Relaxed structures: Si0.25Ge0.75/Si0.78125Ge0.21875 on Si0.5625Ge0.4375(001)

Each layer is strained to the substrate's lattice, and an alloy is one quasirandom cell.

Bulk Si0.25Ge0.75, strained in its (001) plane (24 Ge and 8 Si atoms), relaxed in r2SCAN+rVV10:
32
Lattice="7.8164 0 0 0 7.8164 0 0 0 11.2746" pbc="T T T"
Ge 3.918 3.943 0.682
Ge 7.808 3.913 0.711
Ge 3.914 7.781 0.676
Ge 7.812 7.812 0.706
Ge 1.959 3.912 2.114
Ge 5.859 3.935 2.144
Ge 1.964 7.814 2.12
Ge 5.854 7.791 2.15
Ge 1.949 5.859 3.542
Si 5.865 5.855 3.548
Ge 1.981 1.959 3.559
Ge 5.836 1.962 3.565
Ge 3.931 5.831 4.938
Ge 0 1.958 4.991
Si 3.909 1.984 4.967
Ge 7.792 5.858 4.961
Ge 3.915 0.018 6.319
Si 3.891 3.892 6.343
Si 7.808 7.804 6.348
Si 0.016 3.92 6.369
Si 1.96 3.914 7.702
Ge 5.855 3.935 7.729
Ge 1.935 7.81 7.723
Ge 5.88 7.788 7.751
Ge 1.951 1.985 9.118
Ge 5.866 1.958 9.141
Ge 1.981 5.831 9.136
Si 5.837 5.857 9.157
Si 3.93 5.858 10.529
Ge 7.794 5.855 10.535
Ge 0 1.962 10.563
Ge 3.908 1.958 10.558

Bulk Si0.78125Ge0.21875, strained in its (001) plane (7 Ge and 25 Si atoms), relaxed in r2SCAN+rVV10:
32
Lattice="7.8164 0 0 0 7.8164 0 0 0 10.8676" pbc="T T T"
Si 0.001 0.009 0.69
Ge 3.912 3.922 0.704
Si 7.813 3.898 0.686
Si 3.907 7.803 0.708
Si 1.947 0.024 2.023
Si 5.87 0 2.043
Si 1.927 3.884 2.048
Si 5.89 3.907 2.068
Si 1.948 1.943 3.389
Si 5.869 1.947 3.395
Ge 1.944 5.873 3.397
Si 5.873 5.868 3.403
Si 0.003 1.947 4.743
Si 3.906 1.927 4.718
Si 3.929 5.889 4.75
Si 7.796 5.87 4.775
Si 3.911 0.012 6.107
Si 7.814 0.007 6.102
Si 0.021 3.902 6.084
Ge 3.886 3.898 6.088
Si 1.946 0.021 7.441
Si 5.871 0.025 7.447
Si 1.926 3.888 7.466
Ge 5.891 3.884 7.474
Si 1.921 1.947 8.807
Si 5.894 1.922 8.829
Ge 1.946 5.87 8.831
Ge 5.869 5.897 8.854
Si 0 1.945 10.193
Ge 3.908 1.924 10.164
Si 0.004 5.869 10.239
Si 3.903 5.89 10.214

A superlattice of the two layers (47 Ge and 49 Si atoms), relaxed in r2SCAN:
96
Lattice="7.8164 0 0 0 7.8164 0 0 0 33.2133" pbc="T T T"
Ge 3.922 0.001 0.68
Ge 7.802 0.01 0.704
Ge 3.92 3.907 0.676
Ge 7.804 3.898 0.675
Ge 1.961 0.01 2.113
Ge 1.951 3.899 2.099
Ge 5.864 3.924 2.134
Ge 5.854 7.802 2.16
Ge 1.948 5.857 3.52
Si 5.865 5.851 3.534
Ge 1.975 1.96 3.563
Ge 5.84 1.968 3.575
Ge 3.928 5.827 4.924
Ge 7.793 5.856 4.95
Ge 0 1.959 4.999
Si 3.907 1.986 4.966
Ge 3.914 0.015 6.313
Si 3.889 3.893 6.338
Si 7.807 7.8 6.345
Si 0.017 3.924 6.367
Si 1.961 3.915 7.697
Ge 5.853 3.937 7.724
Ge 1.934 7.808 7.72
Ge 5.879 7.785 7.749
Ge 1.95 1.987 9.114
Ge 5.865 1.959 9.138
Ge 1.982 5.828 9.133
Si 5.836 5.854 9.156
Ge 7.795 5.849 10.532
Si 3.929 5.856 10.525
Ge 0.001 1.968 10.563
Ge 3.907 1.959 10.556
Ge 3.911 7.778 11.945
Ge 3.917 3.946 11.956
Ge 7.809 3.915 12
Ge 0 7.81 11.967
Ge 1.968 3.916 13.403
Ge 5.85 3.938 13.429
Ge 1.959 7.808 13.39
Ge 5.86 7.786 13.405
Ge 1.986 1.949 14.833
Ge 5.833 1.947 14.826
Ge 1.951 5.867 14.833
Si 5.866 5.869 14.824
Si 3.916 1.927 16.237
Ge 7.81 1.956 16.245
Ge 3.939 5.891 16.226
Ge 7.786 5.861 16.247
Si 3.921 0.026 17.615
Si 7.806 0.003 17.624
Ge 3.919 3.881 17.618
Si 7.807 3.906 17.638
Si 1.953 0.024 18.928
Si 5.866 0.007 18.972
Si 1.935 3.887 18.967
Si 5.883 3.904 19.002
Si 1.947 1.942 20.303
Si 5.871 1.948 20.327
Ge 1.955 5.878 20.311
Si 5.864 5.871 20.325
Si 3.903 1.925 21.638
Si 0.008 1.946 21.664
Si 3.929 5.892 21.676
Si 7.798 5.872 21.683
Si 3.911 0.013 23.028
Si 7.816 0.005 23.017
Si 0.024 3.905 22.996
Ge 3.884 3.897 23.006
Si 1.945 0.02 24.356
Si 5.872 0.025 24.361
Si 1.924 3.889 24.382
Ge 5.894 3.884 24.388
Si 1.92 1.946 25.719
Si 5.896 1.921 25.743
Ge 1.945 5.871 25.746
Ge 5.871 5.898 25.771
Si 0.002 1.942 27.105
Ge 3.906 1.924 27.074
Si 3.901 5.89 27.128
Si 0.007 5.872 27.157
Si 0.004 0.011 28.477
Ge 3.91 3.922 28.483
Si 7.815 3.895 28.46
Si 3.904 7.804 28.487
Si 1.951 0.027 29.814
Si 5.865 0 29.817
Si 1.924 3.88 29.825
Si 5.893 3.906 29.838
Si 5.865 1.949 31.164
Si 1.951 1.95 31.182
Ge 1.942 5.865 31.176
Si 5.873 5.867 31.169
Si 7.806 1.944 32.509
Si 3.918 1.955 32.504
Si 3.935 5.861 32.514
Si 7.788 5.871 32.541
